Relaxed structures from a DFT study of Cl2 adsorbed on bare cubic TaN(100), distorted

They can include metastable forms and reference structures, such as a clean host or a free molecule. Learned potentials proposed many of the starting structures, and made any amorphous part.

A slab (Cl2N48Ta48), relaxed in r2SCAN+rVV10 with the first 32 atoms held:
98
Lattice="12.4087 0 0 0 12.4087 0 0 0 22" pbc="T T F"
N 0 0 5
N 3.102 0 5
N 6.204 0 5
N 9.306 0 5
Ta 1.551 1.551 5
Ta 4.653 1.551 5
Ta 7.755 1.551 5
Ta 10.858 1.551 5
N 0 3.102 5
N 3.102 3.102 5
N 6.204 3.102 5
N 9.306 3.102 5
Ta 1.551 4.653 5
Ta 4.653 4.653 5
Ta 7.755 4.653 5
Ta 10.858 4.653 5
N 0 6.204 5
N 3.102 6.204 5
N 6.204 6.204 5
N 9.306 6.204 5
Ta 1.551 7.755 5
Ta 4.653 7.755 5
Ta 7.755 7.755 5
Ta 10.858 7.755 5
N 0 9.306 5
N 3.102 9.306 5
N 6.204 9.306 5
N 9.306 9.306 5
Ta 1.551 10.858 5
Ta 4.653 10.858 5
Ta 7.755 10.858 5
Ta 10.858 10.858 5
Ta 2.902 0.027 7.144
Ta 9.157 0.009 7.113
N 4.645 1.367 7.108
N 10.852 1.392 7.128
N 7.761 1.735 7.118
N 1.561 1.764 7.111
Ta 3.297 3.104 7.134
Ta 9.463 3.108 7.116
N 1.56 4.46 7.101
N 7.76 4.492 7.147
N 4.604 4.839 7.109
N 10.854 4.837 7.131
Ta 2.894 6.208 7.148
Ta 9.155 6.21 7.115
N 4.608 7.587 7.102
N 7.753 7.928 7.131
N 1.612 7.955 7.106
Ta 9.455 9.306 7.111
N 1.597 10.693 7.107
N 7.774 10.699 7.144
N 10.856 11.027 7.124
N 4.639 11.083 7.106
Ta 0.14 0.022 7.207
Ta 6.059 3.112 7.209
Ta 0.143 6.214 7.212
Ta 6.291 6.204 7.229
N 10.85 7.584 7.157
Ta 3.318 9.336 7.151
Ta 6.071 9.335 7.207
Ta 12.325 9.303 7.224
Ta 12.263 3.088 7.284
Ta 6.348 12.4 7.283
Ta 7.668 1.442 9.214
Ta 1.454 1.535 9.204
Ta 4.731 1.582 9.199
Ta 10.949 4.551 9.222
Ta 1.494 4.687 9.198
Ta 4.775 4.724 9.223
Ta 7.629 4.76 9.247
Ta 7.635 7.635 9.235
Ta 4.761 7.654 9.221
Ta 1.443 7.831 9.226
Ta 10.981 10.724 9.233
Ta 1.434 10.763 9.218
Ta 4.733 10.848 9.203
N 9.277 3.127 9.304
Ta 10.992 7.853 9.253
N 9.326 9.281 9.318
N 9.327 12.405 9.279
Ta 10.944 1.648 9.395
N 3.144 3.117 9.37
N 3.076 6.217 9.405
N 9.3 6.202 9.356
N 3.134 9.297 9.389
Ta 7.665 10.954 9.406
N 3.06 12.402 9.362
N 6.216 9.273 9.501
N 12.387 12.377 9.499
N 0.121 3.148 9.647
N 6.24 3.109 9.57
N 12.378 6.206 9.58
N 6.089 0.032 9.657
N 6.181 6.206 9.916
N 0.028 9.295 9.918
Cl 10.732 1.649 11.768
Cl 7.888 10.904 11.773

A slab (Cl2N48Ta48), relaxed in r2SCAN+rVV10 with the first 32 atoms held:
98
Lattice="12.4087 0 0 0 12.4087 0 0 0 22" pbc="T T F"
N 0 0 5
N 3.102 0 5
N 6.204 0 5
N 9.306 0 5
Ta 1.551 1.551 5
Ta 4.653 1.551 5
Ta 7.755 1.551 5
Ta 10.858 1.551 5
N 0 3.102 5
N 3.102 3.102 5
N 6.204 3.102 5
N 9.306 3.102 5
Ta 1.551 4.653 5
Ta 4.653 4.653 5
Ta 7.755 4.653 5
Ta 10.858 4.653 5
N 0 6.204 5
N 3.102 6.204 5
N 6.204 6.204 5
N 9.306 6.204 5
Ta 1.551 7.755 5
Ta 4.653 7.755 5
Ta 7.755 7.755 5
Ta 10.858 7.755 5
N 0 9.306 5
N 3.102 9.306 5
N 6.204 9.306 5
N 9.306 9.306 5
Ta 1.551 10.858 5
Ta 4.653 10.858 5
Ta 7.755 10.858 5
Ta 10.858 10.858 5
Ta 2.954 -0.001 7.111
N 4.656 1.377 7.131
N 10.796 1.352 7.106
N 7.801 1.72 7.101
Ta 3.254 3.097 7.116
Ta 9.514 3.098 7.147
N 1.553 4.47 7.131
N 7.805 4.467 7.108
N 4.647 4.816 7.148
N 10.849 4.845 7.101
Ta 2.944 6.197 7.116
Ta 9.11 6.203 7.134
N 10.846 7.544 7.111
N 4.645 7.571 7.118
N 1.559 7.914 7.129
N 7.764 7.94 7.108
Ta 3.252 9.3 7.114
Ta 9.507 9.28 7.143
N 7.769 10.631 7.106
N 1.551 10.688 7.125
N 4.637 11.017 7.145
N 10.812 11.022 7.107
Ta 0.082 0.004 7.225
N 1.56 1.72 7.157
Ta 6.117 3.103 7.228
Ta 12.266 3.092 7.211
Ta 6.349 6.194 7.209
Ta 12.269 9.284 7.206
Ta 6.339 12.38 7.208
Ta 9.09 12.379 7.151
Ta 0.143 6.22 7.284
Ta 6.06 9.314 7.282
Ta 10.965 1.474 9.225
Ta 4.773 1.673 9.236
Ta 7.646 1.653 9.22
Ta 4.78 4.548 9.247
Ta 7.633 4.583 9.223
Ta 10.915 4.62 9.197
Ta 1.459 4.757 9.223
Ta 7.677 7.726 9.199
Ta 10.955 7.768 9.205
Ta 4.74 7.865 9.214
Ta 7.675 10.868 9.203
Ta 1.427 10.989 9.233
Ta 10.974 10.952 9.217
N 3.082 0.026 9.318
Ta 1.416 1.452 9.253
N 3.132 6.179 9.305
N 3.08 9.31 9.279
N 9.273 0.011 9.388
N 3.107 3.105 9.355
N 9.334 3.089 9.404
N 9.264 6.189 9.368
Ta 1.463 7.656 9.396
N 9.349 9.311 9.361
Ta 4.742 10.763 9.406
N 6.191 0.033 9.502
N 0.02 9.338 9.497
N 0.031 3.1 9.577
N 6.168 6.199 9.57
N 12.287 6.157 9.652
N 6.318 9.276 9.657
N 12.379 0.009 9.918
N 6.227 3.101 9.917
Cl 1.678 7.665 11.768
Cl 4.512 10.816 11.772

A slab (Cl2N48Ta48), relaxed in r2SCAN+rVV10 with the first 32 atoms held:
98
Lattice="12.4087 0 0 0 12.4087 0 0 0 22" pbc="T T F"
N 0 0 5
N 3.102 0 5
N 6.204 0 5
N 9.306 0 5
Ta 1.551 1.551 5
Ta 4.653 1.551 5
Ta 7.755 1.551 5
Ta 10.858 1.551 5
N 0 3.102 5
N 3.102 3.102 5
N 6.204 3.102 5
N 9.306 3.102 5
Ta 1.551 4.653 5
Ta 4.653 4.653 5
Ta 7.755 4.653 5
Ta 10.858 4.653 5
N 0 6.204 5
N 3.102 6.204 5
N 6.204 6.204 5
N 9.306 6.204 5
Ta 1.551 7.755 5
Ta 4.653 7.755 5
Ta 7.755 7.755 5
Ta 10.858 7.755 5
N 0 9.306 5
N 3.102 9.306 5
N 6.204 9.306 5
N 9.306 9.306 5
Ta 1.551 10.858 5
Ta 4.653 10.858 5
Ta 7.755 10.858 5
Ta 10.858 10.858 5
Ta 9.135 0.062 7.115
N 10.87 1.4 7.128
N 4.63 1.506 7.106
N 1.587 1.747 7.093
N 7.71 1.766 7.135
Ta 9.422 3.089 7.137
N 1.656 4.591 7.136
N 7.864 4.624 7.073
N 10.703 4.817 7.134
N 4.744 7.606 7.102
N 1.602 7.707 7.09
N 10.99 7.655 7.102
N 7.487 7.808 7.073
N 1.644 10.704 7.117
N 7.787 10.697 7.144
N 10.764 10.901 7.118
N 4.525 11.062 7.107
Ta 2.886 0.016 7.155
Ta 6.284 0.018 7.205
Ta 3.303 3.249 7.155
Ta 12.361 3.154 7.191
Ta 6.085 3.264 7.199
Ta 6.115 5.985 7.174
Ta 0.042 6.068 7.204
Ta 3.244 6.062 7.159
Ta 9.225 6.39 7.196
Ta 9.287 9.138 7.165
Ta 3.245 9.264 7.189
Ta 12.39 9.331 7.227
Ta 6.015 9.369 7.179
Ta 0.122 12.375 7.166
N 4.606 4.673 7.99
Ta 4.734 1.4 9.215
Ta 1.404 1.617 9.217
Ta 11.006 1.672 9.232
Ta 7.856 7.686 9.177
Ta 1.444 7.898 9.227
Ta 4.545 7.932 9.19
Ta 11.021 7.861 9.239
Ta 10.958 10.701 9.235
Ta 4.754 10.995 9.218
Ta 7.582 10.958 9.249
Ta 7.633 1.379 9.252
N 3.039 2.966 9.324
N 9.35 3.065 9.337
Ta 1.464 4.525 9.26
Ta 11.037 4.542 9.259
Ta 7.852 4.717 9.328
N 3.039 6.365 9.322
Ta 1.394 10.75 9.257
N 9.283 12.38 9.328
N 3.015 0.001 9.361
N 9.474 6.221 9.381
N 9.29 9.315 9.427
N 6.217 3.027 9.507
N 0.042 6.217 9.489
N 6.22 6.35 9.482
N 6.21 9.313 9.479
N 3.085 9.409 9.514
N 12.326 12.361 9.507
Ta 5.117 4.707 9.883
N 6.194 0 9.999
N 0.032 3.089 9.977
N 12.391 9.311 10.017
Cl 7.899 4.741 11.732
Cl 4.138 4.679 12.017

A slab (Cl2N48Ta48), relaxed in rev-vdW-DF2 with the first 32 atoms held:
98
Lattice="12.4534 0 0 0 12.4534 0 0 0 22.0792" pbc="T T F"
N 0 0 5.018
N 3.113 0 5.018
N 6.226 0 5.018
N 9.339 0 5.018
Ta 1.557 1.557 5.018
Ta 4.67 1.557 5.018
Ta 7.783 1.557 5.018
Ta 10.897 1.557 5.018
N 0 3.113 5.018
N 3.113 3.113 5.018
N 6.226 3.113 5.018
N 9.339 3.113 5.018
Ta 1.557 4.67 5.018
Ta 4.67 4.67 5.018
Ta 7.783 4.67 5.018
Ta 10.897 4.67 5.018
N 0 6.226 5.018
N 3.113 6.226 5.018
N 6.226 6.226 5.018
N 9.339 6.226 5.018
Ta 1.557 7.783 5.018
Ta 4.67 7.783 5.018
Ta 7.783 7.783 5.018
Ta 10.897 7.783 5.018
N 0 9.339 5.018
N 3.113 9.339 5.018
N 6.226 9.339 5.018
N 9.339 9.339 5.018
Ta 1.557 10.897 5.018
Ta 4.67 10.897 5.018
Ta 7.783 10.897 5.018
Ta 10.897 10.897 5.018
N 4.674 1.498 7.136
N 1.57 1.747 7.144
N 7.668 1.725 7.143
N 7.88 4.618 7.101
N 4.755 7.647 7.143
N 10.998 7.683 7.146
N 1.611 7.753 7.137
N 7.553 7.826 7.109
N 1.653 10.748 7.143
N 4.568 11.081 7.142
Ta 2.932 0.029 7.186
Ta 9.237 0.102 7.171
N 10.98 1.439 7.16
Ta 9.397 3.034 7.176
Ta 3.305 3.235 7.182
Ta 12.408 3.175 7.242
Ta 6.097 3.275 7.233
N 1.65 4.589 7.168
N 10.742 4.782 7.155
Ta 6.15 6.025 7.226
Ta 0.047 6.119 7.234
Ta 3.221 6.092 7.185
Ta 9.263 6.376 7.203
Ta 9.336 9.201 7.195
Ta 3.263 9.309 7.2
Ta 6.089 9.395 7.232
Ta 12.428 9.355 7.247
N 7.843 10.786 7.172
N 10.814 10.955 7.16
Ta 0.124 12.417 7.204
Ta 6.303 12.443 7.249
N 4.608 4.7 7.994
Ta 4.72 1.429 9.248
Ta 7.835 7.744 9.228
Ta 4.607 7.923 9.243
Ta 7.706 1.418 9.273
Ta 1.444 1.582 9.263
Ta 11.019 1.648 9.274
Ta 1.502 4.587 9.292
Ta 11.056 4.578 9.284
Ta 1.454 7.898 9.268
Ta 11.028 7.882 9.284
Ta 1.43 10.804 9.287
Ta 10.988 10.78 9.28
Ta 4.768 10.982 9.27
Ta 7.665 10.966 9.289
N 3.074 2.991 9.378
N 9.372 3.075 9.395
Ta 7.88 4.733 9.377
N 9.475 6.256 9.401
N 3.043 6.356 9.373
N 3.039 12.433 9.425
N 9.357 12.434 9.402
N 6.236 3.047 9.543
N 0.024 6.236 9.546
N 3.107 9.408 9.518
N 9.327 9.352 9.473
N 6.235 6.349 9.558
N 6.247 9.344 9.57
N 12.398 12.41 9.561
N 0.047 3.096 9.871
Ta 5.086 4.709 9.912
N 12.442 9.349 9.948
N 6.22 12.451 9.88
Cl 7.95 4.749 11.78
Cl 4.115 4.692 12.058

A slab (Cl2N48Ta48), relaxed in vdW-DF2 with the first 32 atoms held:
98
Lattice="12.7711 0 0 0 12.7711 0 0 0 22.6424" pbc="T T F"
N 0 0 5.146
N 3.193 0 5.146
N 6.385 0 5.146
N 9.578 0 5.146
Ta 1.596 1.596 5.146
Ta 4.789 1.596 5.146
Ta 7.981 1.596 5.146
Ta 11.175 1.596 5.146
N 0 3.193 5.146
N 3.193 3.193 5.146
N 6.385 3.193 5.146
N 9.578 3.193 5.146
Ta 1.596 4.789 5.146
Ta 4.789 4.789 5.146
Ta 7.981 4.789 5.146
Ta 11.175 4.789 5.146
N 0 6.385 5.146
N 3.193 6.385 5.146
N 6.385 6.385 5.146
N 9.578 6.385 5.146
Ta 1.596 7.981 5.146
Ta 4.789 7.981 5.146
Ta 7.981 7.981 5.146
Ta 11.175 7.981 5.146
N 0 9.578 5.146
N 3.193 9.578 5.146
N 6.385 9.578 5.146
N 9.578 9.578 5.146
Ta 1.596 11.175 5.146
Ta 4.789 11.175 5.146
Ta 7.981 11.175 5.146
Ta 11.175 11.175 5.146
Ta 9.361 0.031 7.319
N 11.132 1.434 7.344
N 4.743 1.555 7.325
N 1.646 1.79 7.29
N 8.092 4.785 7.315
N 4.893 7.824 7.346
N 1.632 7.936 7.282
N 11.339 7.882 7.302
N 7.696 8.038 7.285
N 1.67 11.003 7.339
N 11.067 11.21 7.337
N 4.628 11.389 7.335
Ta 6.448 0.022 7.441
N 7.972 1.825 7.374
Ta 9.704 3.22 7.35
Ta 12.744 3.238 7.427
Ta 6.271 3.349 7.411
Ta 3.413 3.371 7.382
N 1.725 4.759 7.39
N 11.017 4.967 7.365
Ta 0.031 6.219 7.387
Ta 3.378 6.238 7.405
Ta 6.274 6.152 7.355
Ta 9.514 6.597 7.4
Ta 9.56 9.394 7.366
Ta 3.323 9.537 7.393
Ta 6.158 9.637 7.365
N 7.998 10.97 7.369
Ta 0.101 12.723 7.374
Ta 2.926 12.763 7.359
Ta 12.738 9.617 7.493
N 4.783 4.804 8.292
Ta 4.847 1.42 9.505
Ta 1.423 1.645 9.508
Ta 11.332 1.737 9.52
N 3.105 6.653 9.548
Ta 8.138 7.901 9.451
Ta 1.46 8.137 9.518
Ta 11.339 8.098 9.548
Ta 4.59 8.246 9.499
Ta 11.235 10.998 9.537
Ta 4.861 11.35 9.508
Ta 7.746 11.254 9.536
N 3.074 0 9.608
Ta 7.81 1.34 9.576
N 3.057 3.002 9.56
N 9.678 3.154 9.607
Ta 1.497 4.585 9.572
Ta 11.43 4.656 9.577
Ta 8.233 4.817 9.646
N 9.754 6.413 9.649
Ta 1.385 11.062 9.585
N 9.492 12.707 9.573
N 0.055 6.399 9.715
N 6.52 6.516 9.707
N 6.335 9.593 9.718
N 9.55 9.578 9.693
N 6.401 3.027 9.784
N 3.125 9.701 9.811
N 12.635 12.703 9.775
Ta 5.486 4.826 10.194
N 0.04 3.143 10.318
N 12.714 9.587 10.321
N 6.351 12.75 10.325
Cl 8.321 4.806 12.095
Cl 4.516 4.84 12.372

A slab (Cl2N48Ta48), relaxed in RPBE with the first 32 atoms held:
98
Lattice="12.5552 0 0 0 12.5552 0 0 0 22.2596" pbc="T T F"
N 0 0 5.059
N 3.139 0 5.059
N 6.277 0 5.059
N 9.416 0 5.059
Ta 1.569 1.569 5.059
Ta 4.708 1.569 5.059
Ta 7.846 1.569 5.059
Ta 10.986 1.569 5.059
N 0 3.139 5.059
N 3.139 3.139 5.059
N 6.277 3.139 5.059
N 9.416 3.139 5.059
Ta 1.569 4.708 5.059
Ta 4.708 4.708 5.059
Ta 7.846 4.708 5.059
Ta 10.986 4.708 5.059
N 0 6.277 5.059
N 3.139 6.277 5.059
N 6.277 6.277 5.059
N 9.416 6.277 5.059
Ta 1.569 7.846 5.059
Ta 4.708 7.846 5.059
Ta 7.846 7.846 5.059
Ta 10.986 7.846 5.059
N 0 9.416 5.059
N 3.139 9.416 5.059
N 6.277 9.416 5.059
N 9.416 9.416 5.059
Ta 1.569 10.986 5.059
Ta 4.708 10.986 5.059
Ta 7.846 10.986 5.059
Ta 10.986 10.986 5.059
Ta 2.938 0.016 7.248
Ta 9.273 0.079 7.214
N 11.022 1.428 7.208
N 4.692 1.516 7.182
N 1.595 1.754 7.179
N 7.774 1.762 7.212
Ta 9.5 3.099 7.231
Ta 3.339 3.28 7.25
N 1.675 4.643 7.221
N 7.947 4.662 7.163
N 10.832 4.851 7.213
N 4.804 7.713 7.193
N 11.099 7.738 7.185
N 1.618 7.807 7.176
N 7.598 7.91 7.158
Ta 9.411 9.268 7.246
N 1.658 10.838 7.201
N 7.899 10.842 7.223
N 10.887 11.044 7.208
N 4.581 11.181 7.189
Ta 6.35 0.004 7.272
Ta 12.515 3.183 7.264
Ta 6.155 3.297 7.296
Ta 3.276 6.142 7.254
Ta 6.195 6.068 7.267
Ta 0.042 6.156 7.282
Ta 9.335 6.437 7.271
Ta 3.27 9.386 7.264
Ta 12.528 9.438 7.287
Ta 6.116 9.483 7.267
Ta 0.11 12.514 7.251
N 4.665 4.732 8.096
Ta 4.765 1.415 9.31
Ta 1.425 1.612 9.322
Ta 11.123 1.684 9.332
Ta 7.938 7.796 9.279
Ta 11.14 7.945 9.338
Ta 1.464 7.982 9.323
Ta 4.593 8.033 9.298
Ta 11.079 10.834 9.34
Ta 4.798 11.111 9.323
Ta 7.679 11.078 9.348
Ta 7.715 1.393 9.35
N 3.055 2.987 9.438
Ta 1.481 4.57 9.358
Ta 11.174 4.597 9.352
N 3.065 6.46 9.436
Ta 1.414 10.877 9.362
N 9.47 3.096 9.469
Ta 8.004 4.767 9.459
N 9.577 6.312 9.494
N 9.401 9.425 9.549
N 3.042 12.543 9.5
N 9.388 12.528 9.461
N 6.29 3.042 9.646
N 0.042 6.283 9.605
N 6.326 6.421 9.62
N 6.277 9.429 9.615
N 3.116 9.508 9.637
N 12.47 12.499 9.632
Ta 5.236 4.754 10.004
N 0.035 3.112 10.065
N 12.53 9.417 10.099
N 6.255 12.545 10.078
Cl 8.091 4.787 11.891
Cl 4.284 4.742 12.183
